Relaxed structures from a DFT study of interstitial H at the coincidence interface of tetragonal MoSi2(110) with Ru(0001)

They can include metastable forms and reference structures, such as a clean host or a free molecule. Learned potentials proposed many of the starting structures, and made any amorphous part.

A periodic cell (HMo42Ru76Si84), relaxed in r2SCAN with the first 40 atoms held:
203
Lattice="11.2827 3.9183 0 2.2264 11.755 0 -0.1415 0.4858 22.0889" pbc="T T T"
Ru 4.517 6.763 18.339
Ru 7.718 11.385 18.328
Ru 2.118 11.882 18.348
Ru 8.414 4.146 18.404
Ru 5.794 4.339 18.433
Ru 3.049 4.601 18.406
Ru 10.044 6.391 18.44
Ru 10.327 11.201 18.42
Ru 9.198 13.716 18.431
Ru 4.152 2.087 18.53
Ru 1.459 2.294 18.458
Ru 1.868 7.049 18.457
Ru 11.603 8.72 18.48
Ru 8.821 8.961 18.473
Ru 7.291 6.722 18.571
Ru 6.128 9.218 18.63
Ru 3.401 9.275 18.559
Ru 4.854 11.588 18.589
Ru 11.992 13.379 18.613
Si 0.218 2.161 20.59
Si 4.746 4.825 20.564
Si 9.343 4.796 20.554
Si 2.537 6.048 20.6
Si 4.74 10 20.601
Si 9.266 10.03 20.606
Si 9.257 12.56 20.561
Mo 2.497 3.477 20.746
Mo 4.809 7.426 20.72
Si 2.464 8.647 20.668
Si 7.117 8.63 20.689
Mo 2.495 11.251 20.725
Mo 6.958 11.342 20.727
Mo 11.532 11.267 20.733
Si 4.717 12.712 20.682
Si 4.84 2.19 20.785
Mo 7.038 3.479 20.784
Si 7.064 5.976 20.786
Mo 9.29 7.379 20.767
Si 11.446 14.008 20.783
Si 11.501 8.676 20.881
Si 3.797 6.262 0.836
Si 6.022 10.172 0.842
Si 3.754 11.463 0.847
Si 8.263 11.474 0.841
Si 1.526 2.333 0.87
Si 6.068 2.345 0.898
Si 3.784 3.638 0.859
Si 8.31 3.635 0.866
Mo 10.567 4.937 0.888
Mo 1.537 4.95 0.881
Mo 6.037 4.951 0.888
Si 8.312 6.251 0.883
Si 1.51 7.549 0.862
Si 10.524 7.543 0.917
Si 6.037 7.559 0.863
Mo 3.779 8.855 0.866
Mo 8.281 8.876 0.871
Si 10.548 10.173 0.859
Mo 6.007 12.787 0.874
Mo 10.536 12.762 0.878
Si 12.81 14.084 0.874
Si 0.395 1.671 3.128
Mo 2.661 2.989 3.136
Mo 7.18 2.987 3.139
Si 4.924 4.301 3.138
Si 9.448 4.298 3.131
Si 2.648 5.596 3.138
Si 7.156 5.593 3.13
Mo 4.909 6.906 3.135
Mo 9.424 6.908 3.143
Si 2.662 8.217 3.12
Si 7.172 8.223 3.123
Si 11.699 8.221 3.138
Si 4.891 9.511 3.12
Si 9.407 9.516 3.127
Mo 2.641 10.821 3.133
Mo 7.154 10.827 3.131
Mo 11.674 10.822 3.135
Si 4.902 12.136 3.13
Si 9.418 12.134 3.13
Si 7.134 13.431 3.132
Si 11.654 13.425 3.123
Si 1.546 2.346 5.401
Si 6.065 2.349 5.402
Si 3.775 3.639 5.405
Si 8.299 3.64 5.393
Mo 10.565 4.946 5.391
Mo 1.527 4.95 5.392
Mo 6.044 4.952 5.392
Si 3.788 6.26 5.39
Si 8.31 6.258 5.398
Si 1.511 7.554 5.389
Si 6.02 7.553 5.389
Si 10.545 7.551 5.402
Mo 3.775 8.867 5.39
Mo 8.294 8.866 5.382
Si 6.042 10.184 5.395
Si 10.561 10.18 5.397
Si 3.76 11.474 5.389
Si 8.27 11.475 5.394
Mo 6.022 12.79 5.388
Mo 10.538 12.787 5.387
Si 12.812 14.098 5.388
Mo 7.182 3.01 7.647
Mo 4.898 6.905 7.65
Mo 9.436 6.9 7.65
Si 7.194 8.23 7.612
Si 9.407 9.522 7.645
Mo 7.152 10.835 7.635
Mo 11.682 10.822 7.64
Si 11.648 13.428 7.626
Si 0.416 1.688 7.672
Mo 2.657 3 7.659
Si 4.925 4.305 7.668
Si 9.449 4.301 7.675
Si 2.639 5.593 7.692
Si 7.169 5.601 7.67
Si 2.652 8.217 7.667
Si 11.681 8.216 7.661
Si 4.912 9.519 7.657
Mo 2.656 10.825 7.651
Si 9.409 12.137 7.662
Si 4.916 12.152 7.657
Si 7.138 13.445 7.651
Si 6.078 7.578 9.746
Mo 8.288 8.877 9.847
Si 10.513 10.283 9.843
Mo 10.54 12.777 9.834
Si 8.359 14.001 9.837
Si 12.746 14.053 9.815
Mo 1.484 4.914 9.896
Mo 10.605 4.933 9.855
Mo 6.044 4.986 9.887
Si 10.459 7.632 9.921
Mo 3.794 8.867 9.876
Si 3.867 11.384 9.867
Mo 6.027 12.839 9.882
Si 1.549 2.352 10.005
Si 3.828 3.69 9.959
Si 8.31 6.22 10.019
Si 3.759 6.294 10.019
Si 8.32 3.692 10.06
Si 1.546 7.512 10.059
Si 6.083 10.17 10.052
Si 8.231 11.461 10.057
H 13.382 15.786 11.539
Ru 5.564 2.862 12.005
Ru 11.429 7.041 11.987
Ru 10.261 9.513 12.047
Ru 3.717 12.5 11.958
Ru 2.877 3.055 12.067
Ru 5.947 7.518 12.146
Ru 2.1 10.159 12.127
Ru 7.218 5.042 12.208
Ru 4.403 5.276 12.159
Ru 8.721 7.298 12.154
Ru 3.226 7.716 12.22
Ru 7.516 9.846 12.185
Ru 4.814 10.018 12.176
Ru 11.763 11.895 12.188
Ru 9.141 12.098 12.213
Ru 10.574 14.282 12.194
Ru 9.782 4.889 12.298
Ru 1.748 5.553 12.287
Ru 6.385 12.186 12.267
Ru 4.199 2.095 14.242
Ru 1.478 2.308 14.248
Ru 4.564 6.84 14.25
Ru 11.568 8.689 14.239
Ru 10.383 11.117 14.238
Ru 5.771 4.363 14.277
Ru 3.001 4.551 14.266
Ru 10.049 6.477 14.26
Ru 7.294 6.664 14.25
Ru 1.819 7.083 14.346
Ru 8.832 8.906 14.276
Ru 6.089 9.112 14.251
Ru 3.38 9.327 14.289
Ru 7.655 11.371 14.328
Ru 4.892 11.597 14.269
Ru 2.181 11.794 14.252
Ru 11.942 13.451 14.262
Ru 9.135 13.697 14.251
Ru 8.438 4.137 14.351
Ru 2.896 2.989 16.345
Ru 9.897 4.87 16.29
Ru 4.449 5.234 16.279
Ru 11.776 11.872 16.349
Ru 9.1 12.098 16.28
Ru 3.602 12.48 16.348
Ru 5.597 2.781 16.369
Ru 7.165 5.123 16.388
Ru 1.707 5.477 16.377
Ru 11.467 7.122 16.377
Ru 8.722 7.336 16.355
Ru 5.983 7.55 16.389
Ru 3.271 7.767 16.357
Ru 10.257 9.577 16.379
Ru 7.505 9.774 16.364
Ru 4.792 10.012 16.373
Ru 2.068 10.223 16.38
Ru 6.315 12.278 16.378
Ru 10.64 14.294 16.378

A periodic cell (HMo42Ru76Si84), relaxed in r2SCAN with the first 40 atoms held:
203
Lattice="11.2827 3.9183 0 2.2264 11.755 0 -0.1415 0.4858 22.0889" pbc="T T T"
Ru 4.517 6.763 18.339
Ru 7.718 11.385 18.328
Ru 2.118 11.882 18.348
Ru 8.414 4.146 18.404
Ru 5.794 4.339 18.433
Ru 3.049 4.601 18.406
Ru 10.044 6.391 18.44
Ru 10.327 11.201 18.42
Ru 9.198 13.716 18.431
Ru 4.152 2.087 18.53
Ru 1.459 2.294 18.458
Ru 1.868 7.049 18.457
Ru 11.603 8.72 18.48
Ru 8.821 8.961 18.473
Ru 7.291 6.722 18.571
Ru 6.128 9.218 18.63
Ru 3.401 9.275 18.559
Ru 4.854 11.588 18.589
Ru 11.992 13.379 18.613
Si 0.218 2.161 20.59
Si 4.746 4.825 20.564
Si 9.343 4.796 20.554
Si 2.537 6.048 20.6
Si 4.74 10 20.601
Si 9.266 10.03 20.606
Si 9.257 12.56 20.561
Mo 2.497 3.477 20.746
Mo 4.809 7.426 20.72
Si 2.464 8.647 20.668
Si 7.117 8.63 20.689
Mo 2.495 11.251 20.725
Mo 6.958 11.342 20.727
Mo 11.532 11.267 20.733
Si 4.717 12.712 20.682
Si 4.84 2.19 20.785
Mo 7.038 3.479 20.784
Si 7.064 5.976 20.786
Mo 9.29 7.379 20.767
Si 11.446 14.008 20.783
Si 11.501 8.676 20.881
Si 3.797 6.254 0.835
Si 6.021 10.164 0.841
Si 3.753 11.455 0.847
Si 8.262 11.465 0.842
Si 1.525 2.324 0.869
Si 6.067 2.336 0.898
Si 3.783 3.629 0.859
Si 8.309 3.626 0.867
Mo 1.536 4.942 0.881
Mo 6.036 4.942 0.886
Mo 10.566 4.929 0.888
Si 8.311 6.243 0.882
Si 1.509 7.541 0.862
Si 10.524 7.534 0.916
Si 6.036 7.551 0.863
Mo 3.778 8.847 0.866
Mo 8.28 8.868 0.87
Si 10.547 10.164 0.858
Mo 6.006 12.778 0.874
Mo 10.535 12.754 0.878
Si 12.81 14.076 0.875
Si 0.393 1.654 3.128
Mo 2.659 2.973 3.136
Mo 7.179 2.971 3.139
Si 4.923 4.285 3.137
Si 9.447 4.282 3.132
Si 2.647 5.58 3.136
Si 7.155 5.577 3.128
Mo 4.908 6.89 3.133
Mo 9.422 6.892 3.141
Si 2.66 8.202 3.119
Si 7.17 8.207 3.121
Si 11.697 8.204 3.136
Si 4.889 9.496 3.121
Si 9.405 9.501 3.127
Mo 2.64 10.805 3.134
Mo 7.152 10.811 3.132
Mo 11.673 10.807 3.134
Si 4.901 12.12 3.132
Si 9.416 12.118 3.13
Si 7.131 13.415 3.134
Si 11.653 13.409 3.124
Si 1.544 2.32 5.402
Si 6.062 2.325 5.402
Si 3.773 3.615 5.404
Si 8.297 3.615 5.396
Mo 1.526 4.927 5.388
Mo 6.042 4.928 5.39
Mo 10.562 4.922 5.391
Si 3.787 6.238 5.386
Si 8.306 6.232 5.391
Si 1.51 7.532 5.387
Si 6.017 7.531 5.388
Si 10.542 7.526 5.398
Mo 3.773 8.844 5.389
Mo 8.291 8.843 5.381
Si 6.038 10.162 5.397
Si 10.56 10.158 5.394
Si 3.758 11.451 5.395
Si 8.267 11.453 5.393
Mo 6.019 12.766 5.391
Mo 10.536 12.764 5.387
Si 12.81 14.075 5.393
Mo 7.179 2.98 7.649
Mo 4.897 6.878 7.646
Mo 9.43 6.863 7.639
Si 7.19 8.201 7.611
Si 11.681 8.181 7.646
Si 9.401 9.49 7.634
Mo 7.148 10.807 7.641
Mo 11.679 10.793 7.636
Si 11.647 13.397 7.63
Si 0.411 1.649 7.678
Mo 2.655 2.968 7.655
Si 4.923 4.276 7.662
Si 9.45 4.267 7.681
Si 2.64 5.566 7.679
Si 7.167 5.57 7.667
Si 2.649 8.188 7.668
Si 4.907 9.493 7.66
Mo 2.653 10.793 7.655
Si 4.907 12.116 7.68
Si 9.405 12.109 7.66
Si 7.132 13.415 7.654
Si 6.077 7.54 9.744
Si 10.493 10.235 9.809
Mo 10.533 12.74 9.836
Si 8.358 13.97 9.845
Si 12.732 14.028 9.833
Si 3.832 3.659 9.948
Mo 1.489 4.872 9.867
Mo 10.614 4.876 9.883
Mo 6.042 4.957 9.879
Si 10.446 7.556 9.86
Mo 3.791 8.828 9.876
Mo 8.296 8.841 9.85
Si 3.801 11.352 9.944
Mo 6.023 12.812 9.893
Si 1.558 2.297 10.002
Si 8.302 6.189 10.034
Si 3.749 6.261 10.02
Si 6.074 10.142 10.031
Si 8.316 3.664 10.051
Si 1.538 7.476 10.066
Si 8.231 11.423 10.066
H 11.713 8.715 11.57
Ru 11.408 6.973 11.932
Ru 5.563 2.87 12.002
Ru 3.648 12.489 12.04
Ru 2.878 3.054 12.053
Ru 5.954 7.54 12.147
Ru 10.211 9.59 12.097
Ru 2.122 10.246 12.091
Ru 7.227 5.049 12.203
Ru 4.428 5.284 12.164
Ru 8.725 7.295 12.158
Ru 3.236 7.744 12.224
Ru 7.51 9.86 12.184
Ru 4.817 10.039 12.158
Ru 11.768 11.919 12.194
Ru 9.138 12.108 12.218
Ru 10.586 14.288 12.187
Ru 9.827 4.865 12.284
Ru 1.822 5.598 12.294
Ru 6.383 12.21 12.278
Ru 4.201 2.108 14.245
Ru 1.481 2.325 14.247
Ru 7.295 6.671 14.248
Ru 6.088 9.125 14.249
Ru 10.389 11.143 14.247
Ru 2.18 11.81 14.24
Ru 8.454 4.151 14.342
Ru 5.781 4.371 14.28
Ru 3.013 4.552 14.267
Ru 10.052 6.476 14.256
Ru 4.568 6.852 14.252
Ru 11.569 8.704 14.251
Ru 8.828 8.909 14.282
Ru 3.378 9.344 14.277
Ru 7.654 11.381 14.334
Ru 4.898 11.605 14.272
Ru 11.957 13.47 14.256
Ru 9.141 13.709 14.251
Ru 1.825 7.111 14.352
Ru 2.896 2.994 16.349
Ru 9.901 4.875 16.29
Ru 4.453 5.238 16.279
Ru 9.102 12.106 16.282
Ru 3.603 12.487 16.348
Ru 5.599 2.787 16.37
Ru 7.169 5.126 16.387
Ru 1.712 5.484 16.375
Ru 11.467 7.129 16.374
Ru 8.724 7.339 16.356
Ru 5.985 7.555 16.389
Ru 3.274 7.779 16.359
Ru 10.258 9.585 16.379
Ru 7.503 9.777 16.364
Ru 4.792 10.017 16.371
Ru 2.072 10.231 16.379
Ru 11.778 11.884 16.354
Ru 6.316 12.284 16.38
Ru 10.642 14.304 16.374

A periodic cell (HMo42Ru76Si84), relaxed in r2SCAN with the first 40 atoms held:
203
Lattice="11.2827 3.9183 0 2.2264 11.755 0 -0.1415 0.4858 22.0889" pbc="T T T"
Ru 4.517 6.763 18.339
Ru 7.718 11.385 18.328
Ru 2.118 11.882 18.348
Ru 8.414 4.146 18.404
Ru 5.794 4.339 18.433
Ru 3.049 4.601 18.406
Ru 10.044 6.391 18.44
Ru 10.327 11.201 18.42
Ru 9.198 13.716 18.431
Ru 4.152 2.087 18.53
Ru 1.459 2.294 18.458
Ru 1.868 7.049 18.457
Ru 11.603 8.72 18.48
Ru 8.821 8.961 18.473
Ru 7.291 6.722 18.571
Ru 6.128 9.218 18.63
Ru 3.401 9.275 18.559
Ru 4.854 11.588 18.589
Ru 11.992 13.379 18.613
Si 0.218 2.161 20.59
Si 4.746 4.825 20.564
Si 9.343 4.796 20.554
Si 2.537 6.048 20.6
Si 4.74 10 20.601
Si 9.266 10.03 20.606
Si 9.257 12.56 20.561
Mo 2.497 3.477 20.746
Mo 4.809 7.426 20.72
Si 2.464 8.647 20.668
Si 7.117 8.63 20.689
Mo 2.495 11.251 20.725
Mo 6.958 11.342 20.727
Mo 11.532 11.267 20.733
Si 4.717 12.712 20.682
Si 4.84 2.19 20.785
Mo 7.038 3.479 20.784
Si 7.064 5.976 20.786
Mo 9.29 7.379 20.767
Si 11.446 14.008 20.783
Si 11.501 8.676 20.881
Si 3.791 6.263 0.836
Si 6.015 10.172 0.841
Si 3.747 11.464 0.847
Si 8.257 11.474 0.841
Si 1.52 2.334 0.869
Si 6.062 2.346 0.897
Si 3.778 3.639 0.859
Si 8.305 3.636 0.866
Mo 10.561 4.938 0.888
Mo 1.531 4.95 0.882
Mo 6.031 4.951 0.887
Si 8.306 6.253 0.883
Si 1.504 7.55 0.862
Si 10.519 7.544 0.917
Si 6.031 7.56 0.863
Mo 3.773 8.856 0.866
Mo 8.275 8.877 0.871
Si 10.542 10.173 0.859
Mo 6.001 12.787 0.873
Mo 10.53 12.763 0.878
Si 12.805 14.085 0.874
Si 0.383 1.672 3.129
Mo 2.648 2.99 3.136
Mo 7.169 2.989 3.137
Si 4.913 4.303 3.136
Si 9.438 4.3 3.131
Si 2.636 5.597 3.139
Si 7.146 5.596 3.129
Mo 4.897 6.908 3.134
Mo 9.413 6.909 3.143
Si 2.65 8.219 3.12
Si 7.161 8.225 3.123
Si 11.687 8.222 3.139
Si 4.879 9.512 3.121
Si 9.396 9.518 3.128
Mo 2.63 10.822 3.134
Mo 7.142 10.828 3.131
Mo 11.663 10.824 3.136
Si 4.889 12.136 3.128
Si 9.407 12.135 3.129
Si 7.121 13.432 3.131
Si 11.643 13.426 3.124
Si 1.527 2.346 5.403
Si 6.049 2.352 5.392
Si 3.755 3.641 5.401
Si 8.286 3.644 5.387
Mo 10.549 4.949 5.394
Mo 1.509 4.953 5.393
Mo 6.027 4.954 5.389
Si 3.771 6.263 5.388
Si 8.296 6.261 5.399
Si 1.494 7.556 5.391
Si 6.003 7.555 5.389
Si 10.529 7.553 5.405
Mo 3.758 8.868 5.391
Mo 8.278 8.868 5.384
Si 6.023 10.185 5.395
Si 10.545 10.183 5.398
Si 3.742 11.476 5.394
Si 8.253 11.475 5.39
Mo 6.001 12.79 5.385
Mo 10.522 12.789 5.386
Si 12.796 14.099 5.393
Mo 7.165 3.018 7.633
Mo 4.877 6.907 7.647
Si 7.172 8.233 7.613
Si 9.385 9.525 7.649
Mo 7.128 10.838 7.634
Mo 11.657 10.83 7.645
Si 7.097 13.438 7.612
Si 11.629 13.433 7.632
Si 0.393 1.687 7.685
Mo 2.633 3.003 7.656
Si 4.9 4.312 7.656
Si 9.437 4.305 7.682
Si 2.614 5.597 7.692
Si 7.151 5.606 7.665
Mo 9.417 6.902 7.656
Si 2.63 8.22 7.669
Si 11.658 8.218 7.666
Si 4.888 9.524 7.659
Mo 2.633 10.825 7.655
Si 4.883 12.146 7.678
Si 9.386 12.139 7.656
Si 6.048 7.587 9.743
Si 8.252 14.051 9.718
Si 10.48 10.298 9.843
Mo 10.492 12.793 9.834
Si 12.707 14.075 9.844
Mo 1.457 4.918 9.896
Mo 10.595 4.923 9.887
Mo 6.023 4.985 9.879
Si 10.435 7.631 9.937
Mo 3.771 8.864 9.873
Mo 8.261 8.882 9.853
Si 3.781 11.382 9.937
Mo 6.005 12.852 9.881
Si 1.53 2.34 10.02
Si 3.787 3.708 9.952
Si 8.284 6.235 10.011
Si 3.732 6.294 10.027
Si 6.05 10.184 10.035
Si 8.31 3.718 10.06
Si 1.524 7.517 10.051
Si 8.199 11.472 10.062
H 9.243 13.622 11.394
Ru 5.546 2.868 11.967
Ru 11.439 7.03 11.991
Ru 10.277 9.516 12.042
Ru 3.642 12.49 12.033
Ru 2.879 3.047 12.063
Ru 8.739 7.28 12.148
Ru 5.962 7.516 12.145
Ru 2.126 10.234 12.097
Ru 7.229 5.047 12.2
Ru 4.415 5.278 12.164
Ru 3.234 7.724 12.215
Ru 7.52 9.852 12.185
Ru 4.823 10.027 12.166
Ru 11.778 11.893 12.186
Ru 9.139 12.029 12.247
Ru 10.652 14.318 12.209
Ru 9.848 4.854 12.292
Ru 1.764 5.56 12.282
Ru 6.382 12.194 12.265
Ru 4.212 2.095 14.238
Ru 7.303 6.662 14.246
Ru 4.571 6.844 14.248
Ru 11.58 8.689 14.239
Ru 6.095 9.114 14.248
Ru 2.19 11.797 14.245
Ru 1.488 2.311 14.25
Ru 8.459 4.15 14.348
Ru 5.782 4.355 14.27
Ru 3.009 4.549 14.266
Ru 10.055 6.468 14.258
Ru 1.831 7.083 14.345
Ru 8.841 8.903 14.27
Ru 3.384 9.33 14.28
Ru 10.407 11.106 14.253
Ru 7.652 11.369 14.337
Ru 4.9 11.597 14.271
Ru 11.971 13.447 14.266
Ru 9.155 13.696 14.267
Ru 2.903 2.989 16.345
Ru 9.904 4.871 16.291
Ru 4.456 5.233 16.277
Ru 9.105 12.093 16.282
Ru 5.601 2.781 16.37
Ru 7.169 5.12 16.388
Ru 1.713 5.477 16.377
Ru 11.471 7.123 16.375
Ru 8.725 7.335 16.355
Ru 5.988 7.549 16.386
Ru 3.275 7.77 16.357
Ru 10.261 9.572 16.38
Ru 7.508 9.771 16.363
Ru 4.795 10.01 16.372
Ru 2.078 10.223 16.381
Ru 11.787 11.871 16.354
Ru 6.317 12.28 16.382
Ru 3.607 12.479 16.35
Ru 10.649 14.298 16.376

A periodic cell (HMo42Ru76Si84), relaxed in r2SCAN with the first 40 atoms held:
203
Lattice="11.2827 3.9183 0 2.2264 11.755 0 -0.1415 0.4858 22.0889" pbc="T T T"
Ru 4.517 6.763 18.339
Ru 7.718 11.385 18.328
Ru 2.118 11.882 18.348
Ru 8.414 4.146 18.404
Ru 5.794 4.339 18.433
Ru 3.049 4.601 18.406
Ru 10.044 6.391 18.44
Ru 10.327 11.201 18.42
Ru 9.198 13.716 18.431
Ru 4.152 2.087 18.53
Ru 1.459 2.294 18.458
Ru 1.868 7.049 18.457
Ru 11.603 8.72 18.48
Ru 8.821 8.961 18.473
Ru 7.291 6.722 18.571
Ru 6.128 9.218 18.63
Ru 3.401 9.275 18.559
Ru 4.854 11.588 18.589
Ru 11.992 13.379 18.613
Si 0.218 2.161 20.59
Si 4.746 4.825 20.564
Si 9.343 4.796 20.554
Si 2.537 6.048 20.6
Si 4.74 10 20.601
Si 9.266 10.03 20.606
Si 9.257 12.56 20.561
Mo 2.497 3.477 20.746
Mo 4.809 7.426 20.72
Si 2.464 8.647 20.668
Si 7.117 8.63 20.689
Mo 2.495 11.251 20.725
Mo 6.958 11.342 20.727
Mo 11.532 11.267 20.733
Si 4.717 12.712 20.682
Si 4.84 2.19 20.785
Mo 7.038 3.479 20.784
Si 7.064 5.976 20.786
Mo 9.29 7.379 20.767
Si 11.446 14.008 20.783
Si 11.501 8.676 20.881
Si 3.797 6.257 0.836
Si 6.022 10.167 0.842
Si 3.754 11.459 0.847
Si 8.263 11.469 0.841
Si 1.526 2.328 0.87
Si 6.068 2.34 0.898
Si 3.783 3.633 0.86
Si 8.31 3.63 0.867
Mo 1.537 4.945 0.882
Mo 6.037 4.946 0.887
Mo 10.567 4.932 0.888
Si 8.312 6.246 0.883
Si 1.51 7.544 0.862
Si 10.525 7.537 0.917
Si 6.037 7.554 0.864
Mo 3.779 8.851 0.866
Mo 8.281 8.871 0.871
Si 10.548 10.168 0.859
Mo 6.007 12.782 0.874
Mo 10.535 12.757 0.878
Si 12.811 14.079 0.874
Si 0.395 1.661 3.129
Mo 2.66 2.98 3.137
Mo 7.18 2.977 3.139
Si 4.924 4.292 3.138
Si 9.448 4.289 3.132
Si 2.648 5.586 3.139
Si 7.156 5.584 3.13
Mo 4.909 6.896 3.135
Mo 9.423 6.899 3.143
Si 2.661 8.208 3.119
Si 7.172 8.214 3.123
Si 11.698 8.211 3.139
Si 4.891 9.502 3.121
Si 9.406 9.507 3.128
Mo 2.641 10.812 3.134
Mo 7.153 10.817 3.132
Mo 11.674 10.813 3.135
Si 4.902 12.127 3.131
Si 9.417 12.124 3.129
Si 7.132 13.421 3.134
Si 11.654 13.415 3.123
Si 1.545 2.331 5.405
Si 6.062 2.334 5.399
Si 3.773 3.625 5.407
Si 8.298 3.627 5.394
Mo 1.526 4.936 5.392
Mo 6.043 4.938 5.392
Mo 10.564 4.934 5.393
Si 3.788 6.246 5.389
Si 8.31 6.244 5.398
Si 1.511 7.54 5.387
Si 6.019 7.54 5.389
Si 10.545 7.537 5.405
Mo 3.776 8.853 5.388
Mo 8.294 8.853 5.384
Si 6.041 10.171 5.397
Si 10.561 10.166 5.397
Si 3.761 11.462 5.39
Si 8.269 11.461 5.394
Mo 6.02 12.776 5.391
Mo 10.537 12.773 5.385
Si 12.812 14.084 5.387
Mo 7.18 2.993 7.646
Mo 4.899 6.888 7.648
Si 7.193 8.214 7.613
Si 9.406 9.505 7.645
Mo 2.658 10.807 7.644
Mo 7.151 10.819 7.64
Mo 11.681 10.805 7.639
Si 11.647 13.406 7.614
Si 0.414 1.666 7.684
Mo 2.656 2.982 7.661
Si 4.923 4.288 7.666
Si 9.456 4.286 7.674
Si 2.638 5.575 7.692
Si 7.169 5.585 7.669
Mo 9.436 6.88 7.654
Si 2.654 8.197 7.664
Si 11.681 8.197 7.661
Si 4.911 9.504 7.657
Si 4.909 12.13 7.678
Si 9.406 12.12 7.661
Si 7.133 13.427 7.654
Si 6.082 7.554 9.744
Si 10.516 10.259 9.838
Mo 10.541 12.761 9.83
Si 8.355 13.976 9.844
Si 12.762 14.029 9.787
Mo 1.484 4.895 9.895
Mo 10.616 4.897 9.883
Mo 6.042 4.969 9.881
Si 10.456 7.615 9.915
Mo 3.798 8.842 9.872
Mo 8.288 8.859 9.851
Si 3.807 11.367 9.936
Mo 6.023 12.823 9.892
Si 1.554 2.323 10.016
Si 3.828 3.673 9.959
Si 8.293 3.658 9.998
Si 8.314 6.197 10.035
Si 3.756 6.275 10.017
Si 6.073 10.158 10.034
Si 1.546 7.491 10.061
Si 8.232 11.435 10.06
H 12.018 15.017 11.691
Ru 5.559 2.869 12.002
Ru 11.429 7.033 11.97
Ru 3.65 12.497 12.029
Ru 2.867 3.049 12.064
Ru 5.95 7.529 12.145
Ru 10.263 9.533 12.062
Ru 2.176 10.198 12.075
Ru 7.22 5.052 12.206
Ru 4.411 5.276 12.16
Ru 8.724 7.304 12.161
Ru 3.227 7.72 12.217
Ru 7.516 9.85 12.181
Ru 4.825 10.031 12.165
Ru 11.765 11.894 12.181
Ru 9.133 12.094 12.217
Ru 10.508 14.275 12.186
Ru 9.845 4.926 12.301
Ru 1.751 5.562 12.28
Ru 6.381 12.2 12.274
Ru 4.198 2.103 14.245
Ru 7.295 6.668 14.248
Ru 4.564 6.844 14.248
Ru 11.572 8.697 14.237
Ru 6.09 9.119 14.25
Ru 10.387 11.127 14.238
Ru 2.188 11.8 14.246
Ru 1.477 2.316 14.251
Ru 8.446 4.148 14.344
Ru 5.776 4.369 14.277
Ru 3.001 4.556 14.264
Ru 10.052 6.492 14.274
Ru 1.821 7.091 14.343
Ru 8.832 8.912 14.276
Ru 3.379 9.33 14.283
Ru 7.652 11.373 14.332
Ru 4.893 11.602 14.271
Ru 11.948 13.458 14.254
Ru 9.126 13.698 14.264
Ru 2.895 2.992 16.345
Ru 9.899 4.874 16.292
Ru 4.451 5.237 16.278
Ru 11.779 11.878 16.346
Ru 9.101 12.098 16.282
Ru 3.602 12.482 16.349
Ru 5.596 2.786 16.371
Ru 7.168 5.124 16.387
Ru 1.709 5.483 16.375
Ru 11.469 7.129 16.377
Ru 8.72 7.341 16.358
Ru 5.984 7.552 16.388
Ru 3.27 7.771 16.357
Ru 10.259 9.582 16.379
Ru 7.504 9.776 16.364
Ru 4.792 10.012 16.372
Ru 2.071 10.224 16.379
Ru 6.313 12.281 16.38
Ru 10.639 14.299 16.374
